Relaxed structures: R32 Ni3Se2(11-20) on Cmcm BaPdS2(110)

3 cells of Ni3Se2(11-20) on 2 of BaPdS2(110), with [1-102] along [001]; the film is strained by +0.7% and −5.0% in the plane and +2.0% along its normal. The learned potential PET-MAD placed the film on the substrate, for up to three pairs of terminations. DFT then relaxed up to 6 Å on each side of the interface, with the rest of the substrate held and the rest of the film rigid, and the same atoms of each slab alone.

The interface (16 Ba, 36 Ni, 16 Pd, 32 S and 24 Se atoms), relaxed in r2SCAN+rVV10:
124
Lattice="5.6048 0 0 0 12.6375 0 0 0 48" pbc="T T F"
S 4.204 4.353 7.429
S 4.204 10.671 7.429
Ba 4.206 1.13 7.639
Ba 4.206 7.449 7.639
S 1.404 6.271 8.46
S 1.404 12.589 8.46
Pd 0.011 4.503 9.306
Pd 2.798 4.508 9.309
Pd 0.011 10.822 9.306
Pd 2.798 10.827 9.309
S 4.206 2.796 10.178
S 4.206 9.114 10.178
S 1.402 4.587 11.257
S 1.402 10.906 11.257
Ba 1.404 1.384 11.361
Ba 1.404 7.703 11.361
Ba 4.204 4.122 13.066
Ba 4.204 10.44 13.066
S 4.204 0.945 13.156
S 4.204 7.264 13.156
S 1.401 2.681 14.259
S 1.401 8.999 14.259
Pd 0 0.95 15.065
Pd 2.802 0.95 15.065
Pd 0 7.269 15.065
Pd 2.802 7.269 15.065
S 4.204 5.538 15.872
S 4.204 11.857 15.872
S 1.401 0.955 16.974
S 1.401 7.274 16.974
Ba 1.401 4.097 17.065
Ba 1.401 10.416 17.065
Ba 4.204 0.487 18.786
Ba 4.204 6.806 18.786
S 4.204 3.629 18.876
S 4.204 9.948 18.876
S 1.401 5.365 19.979
S 1.401 11.684 19.979
Pd 0 3.634 20.785
Pd 2.802 3.634 20.785
Pd 0 9.953 20.785
Pd 2.802 9.953 20.785
S 4.204 1.904 21.592
S 4.204 8.223 21.592
S 1.401 3.639 22.695
S 1.401 9.958 22.695
Ba 1.401 0.463 22.785
Ba 1.401 6.782 22.785
Ba 4.171 3.157 24.406
Ba 4.285 9.505 24.478
S 4.013 0.001 24.578
S 4.438 6.222 24.824
S 1.269 1.97 25.635
S 1.634 8.229 25.577
Pd 5.402 0.259 26.529
Pd 2.593 0.247 26.576
Pd 3.062 6.631 26.725
Pd 0.198 6.775 26.811
S 3.989 11.165 27.456
Ba 1.659 3.829 28.013
Ba 1.19 9.979 28.095
S 4.464 5.295 28.272
S 1.071 0.421 28.574
S 1.777 7.127 28.55
Ni 4.611 12.419 29.09
Ni 0.148 6.404 29.728
Ni 0.254 1.896 29.965
Ni 3.687 5.381 30.507
Ni 2.282 7.542 30.625
Ni 2.358 11.809 30.631
Ni 3.749 9.665 30.718
Ni 3.722 1.218 30.806
Ni 2.267 3.269 30.885
Se 4.556 3.313 31.3
Se 4.497 7.576 31.316
Se 1.537 5.378 31.414
Se 1.55 9.705 31.375
Se 4.549 11.722 31.373
Se 1.62 1.158 31.616
Ni 3.053 6.496 32.825
Ni 3.036 10.723 32.896
Ni 3.086 2.32 33.023
Ni 5.13 7.564 33.64
Ni 5.178 3.356 33.662
Ni 0.955 5.48 33.688
Ni 0.931 9.681 33.669
Ni 5.138 11.773 33.69
Ni 0.965 1.256 33.798
Se 4.365 5.423 34.438
Se 1.72 7.604 34.437
Se 4.383 1.188 34.504
Se 1.731 3.429 34.501
Se 4.366 9.627 34.461
Se 1.728 11.798 34.483
Ni 0.236 2.31 35.926
Ni 0.236 6.522 35.926
Ni 0.236 10.735 35.926
Ni 3.745 1.263 36.734
Ni 2.331 3.355 36.733
Ni 3.745 5.476 36.734
Ni 2.331 7.567 36.733
Ni 3.745 9.688 36.734
Ni 2.331 11.78 36.733
Se 1.562 1.221 37.497
Se 4.512 3.396 37.496
Se 1.562 5.433 37.497
Se 4.512 7.608 37.496
Se 1.562 9.646 37.497
Se 4.512 11.821 37.496
Ni 3.04 2.307 38.968
Ni 3.04 6.52 38.968
Ni 3.04 10.732 38.968
Ni 0.937 1.242 39.777
Ni 5.14 3.371 39.771
Ni 0.937 5.455 39.777
Ni 5.14 7.583 39.771
Ni 0.937 9.667 39.777
Ni 5.14 11.796 39.771
Se 4.404 1.274 40.587
Se 1.674 3.338 40.587
Se 4.404 5.487 40.587
Se 1.674 7.551 40.587
Se 4.404 9.699 40.587
Se 1.674 11.763 40.587

The strained slab of R32 Ni3Se2(11-20) alone (36 Ni and 24 Se atoms), relaxed in r2SCAN+rVV10:
60
Lattice="5.6048 0 0 0 12.6375 0 0 0 24" pbc="T T F"
Ni 0.222 2.335 6.731
Ni 0.222 6.546 6.731
Ni 0.222 10.759 6.731
Ni 3.74 1.296 7.425
Ni 2.31 3.366 7.424
Ni 3.74 5.508 7.425
Ni 2.31 7.579 7.424
Ni 3.74 9.721 7.424
Ni 2.31 11.791 7.424
Se 1.56 1.198 8.044
Se 4.488 3.464 8.048
Se 1.56 5.411 8.044
Se 4.488 7.676 8.047
Se 1.56 9.623 8.044
Se 4.488 11.889 8.047
Ni 3.024 2.329 9.607
Ni 3.024 6.541 9.608
Ni 3.024 10.754 9.608
Ni 0.923 1.275 10.342
Ni 5.125 3.382 10.343
Ni 0.923 5.488 10.342
Ni 5.125 7.595 10.343
Ni 0.923 9.7 10.342
Ni 5.125 11.807 10.343
Se 4.348 1.232 11.136
Se 1.699 3.426 11.135
Se 4.348 5.444 11.136
Se 1.699 7.638 11.135
Se 4.348 9.657 11.135
Se 1.699 11.851 11.135
Ni 0.223 2.327 12.583
Ni 0.223 6.54 12.583
Ni 0.223 10.752 12.583
Ni 3.731 1.281 13.39
Ni 2.317 3.372 13.389
Ni 3.731 5.493 13.39
Ni 2.317 7.585 13.389
Ni 3.731 9.706 13.39
Ni 2.317 11.797 13.389
Se 1.549 1.238 14.154
Se 4.499 3.413 14.153
Se 1.549 5.451 14.154
Se 4.499 7.626 14.153
Se 1.549 9.663 14.154
Se 4.499 11.838 14.153
Ni 3.026 2.324 15.625
Ni 3.026 6.537 15.625
Ni 3.026 10.749 15.625
Ni 0.923 1.259 16.433
Ni 5.127 3.388 16.428
Ni 0.923 5.472 16.433
Ni 5.127 7.601 16.428
Ni 0.923 9.684 16.433
Ni 5.127 11.813 16.428
Se 4.39 1.291 17.244
Se 1.66 3.356 17.244
Se 4.39 5.504 17.244
Se 1.66 7.568 17.244
Se 4.39 9.716 17.244
Se 1.66 11.781 17.244

The interface (16 Ba, 36 Ni, 16 Pd, 32 S and 24 Se atoms), relaxed in r2SCAN+rVV10:
124
Lattice="5.6048 0 0 0 12.6375 0 0 0 48" pbc="T T F"
S 4.204 4.353 7.031
S 4.204 10.671 7.031
Ba 4.206 1.13 7.241
Ba 4.206 7.449 7.241
S 1.404 6.271 8.062
S 1.404 12.589 8.062
Pd 0.011 4.503 8.908
Pd 2.798 4.508 8.912
Pd 0.011 10.822 8.908
Pd 2.798 10.827 8.912
S 4.206 2.796 9.78
S 4.206 9.114 9.78
S 1.402 4.587 10.86
S 1.402 10.906 10.86
Ba 1.404 1.384 10.963
Ba 1.404 7.703 10.963
Ba 4.204 4.122 12.668
Ba 4.204 10.44 12.668
S 4.204 0.945 12.758
S 4.204 7.264 12.758
S 1.401 2.681 13.861
S 1.401 8.999 13.861
Pd 0 0.95 14.667
Pd 2.802 0.95 14.667
Pd 0 7.269 14.667
Pd 2.802 7.269 14.667
S 4.204 5.538 15.474
S 4.204 11.857 15.474
S 1.401 0.955 16.577
S 1.401 7.274 16.577
Ba 1.401 4.097 16.667
Ba 1.401 10.416 16.667
Ba 4.204 0.487 18.388
Ba 4.204 6.806 18.388
S 4.204 3.629 18.478
S 4.204 9.948 18.478
S 1.401 5.365 19.581
S 1.401 11.684 19.581
Pd 0 3.634 20.388
Pd 2.802 3.634 20.388
Pd 0 9.953 20.388
Pd 2.802 9.953 20.388
S 4.204 1.904 21.194
S 4.204 8.223 21.194
S 1.401 3.639 22.297
S 1.401 9.958 22.297
Ba 1.401 0.463 22.387
Ba 1.401 6.782 22.387
Ba 4.271 3.182 24.081
Ba 4.135 9.493 24.087
S 3.867 6.264 24.292
S 4.556 12.579 24.302
S 1.681 1.838 25.19
S 1.124 8.16 25.198
Pd 0.361 0.168 26.247
Pd 3.185 0.292 26.229
Pd 2.455 6.491 26.24
Pd 5.236 6.591 26.234
S 3.847 4.919 27.346
S 4.553 11.236 27.346
Ba 1.096 3.622 27.67
Ba 1.681 9.925 27.691
S 1.891 0.63 28.057
S 0.937 6.902 28.064
Ni 3.729 4.736 29.587
Ni 4.677 11.071 29.583
Ni 3.296 0.531 29.834
Ni 5.117 6.857 29.848
Ni 4.936 2.524 30.088
Ni 3.447 8.933 30.071
Se 5.575 0.42 30.516
Se 2.719 2.721 30.522
Se 2.877 6.78 30.535
Se 0.062 9.024 30.555
Se 0.146 4.682 30.668
Se 2.632 11.009 30.684
Ni 4.16 12.091 32.039
Ni 4.175 3.722 32.087
Ni 4.259 7.837 32.11
Ni 0.667 0.491 32.817
Ni 2.093 2.631 32.824
Ni 2.117 6.832 32.825
Ni 0.707 8.949 32.847
Ni 0.695 4.709 32.904
Ni 2.105 11.043 32.923
Se 2.857 0.567 33.632
Se 5.515 2.57 33.637
Se 2.889 8.95 33.644
Se 5.511 11.007 33.638
Se 2.873 4.78 33.658
Se 5.553 6.784 33.661
Ni 1.397 3.672 35.101
Ni 1.397 7.885 35.101
Ni 1.397 12.097 35.101
Ni 3.492 0.503 35.906
Ni 4.906 2.628 35.907
Ni 3.492 4.715 35.906
Ni 4.906 6.84 35.907
Ni 3.492 8.928 35.906
Ni 4.906 11.053 35.907
Se 0.074 0.554 36.661
Se 2.718 2.575 36.662
Se 0.074 4.767 36.661
Se 2.718 6.788 36.662
Se 0.074 8.979 36.661
Se 2.718 11 36.662
Ni 4.201 3.67 38.139
Ni 4.201 7.882 38.139
Ni 4.201 12.095 38.139
Ni 0.701 0.512 38.894
Ni 2.097 2.615 38.897
Ni 0.701 4.724 38.894
Ni 2.097 6.828 38.897
Ni 0.701 8.937 38.894
Ni 2.097 11.04 38.897
Se 2.877 0.55 39.727
Se 5.523 2.575 39.727
Se 2.877 4.763 39.727
Se 5.523 6.787 39.727
Se 2.877 8.975 39.727
Se 5.523 11 39.727
Ni 1.397 3.673 40.991
Ni 1.397 7.886 40.991
Ni 1.397 12.098 40.991

The strained slab of R32 Ni3Se2(11-20) alone (36 Ni and 24 Se atoms), relaxed in r2SCAN+rVV10:
60
Lattice="5.6048 0 0 0 12.6375 0 0 0 24" pbc="T T F"
Ni 3.478 0.542 6.537
Ni 4.922 2.581 6.537
Ni 3.478 4.755 6.537
Ni 4.922 6.794 6.537
Ni 3.478 8.968 6.537
Ni 4.922 11.006 6.537
Se 0.113 0.48 6.968
Se 2.682 2.643 6.967
Se 0.113 4.693 6.968
Se 2.682 6.856 6.967
Se 0.113 8.905 6.968
Se 2.682 11.069 6.967
Ni 4.201 3.667 8.598
Ni 4.2 7.88 8.598
Ni 4.2 12.093 8.598
Ni 0.702 0.499 9.284
Ni 2.095 2.623 9.284
Ni 0.702 4.711 9.284
Ni 2.094 6.836 9.285
Ni 0.702 8.924 9.285
Ni 2.094 11.048 9.284
Se 2.872 0.565 10.102
Se 5.529 2.557 10.102
Se 2.872 4.777 10.102
Se 5.529 6.769 10.102
Se 2.872 8.99 10.102
Se 5.529 10.981 10.102
Ni 1.399 3.666 11.55
Ni 1.399 7.878 11.55
Ni 1.399 12.091 11.55
Ni 3.494 0.496 12.355
Ni 4.909 2.621 12.356
Ni 3.494 4.708 12.355
Ni 4.909 6.834 12.356
Ni 3.494 8.921 12.355
Ni 4.909 11.046 12.356
Se 0.076 0.547 13.111
Se 2.721 2.569 13.111
Se 0.076 4.76 13.111
Se 2.721 6.781 13.111
Se 0.076 8.973 13.111
Se 2.721 10.994 13.111
Ni 4.203 3.663 14.588
Ni 4.203 7.875 14.588
Ni 4.203 12.088 14.588
Ni 0.703 0.505 15.343
Ni 2.099 2.609 15.346
Ni 0.703 4.718 15.343
Ni 2.099 6.821 15.346
Ni 0.703 8.93 15.343
Ni 2.099 11.034 15.346
Se 2.88 0.543 16.176
Se 5.525 2.568 16.176
Se 2.88 4.756 16.176
Se 5.525 6.781 16.176
Se 2.88 8.969 16.176
Se 5.525 10.993 16.176
Ni 1.399 3.667 17.44
Ni 1.399 7.879 17.44
Ni 1.399 12.092 17.44
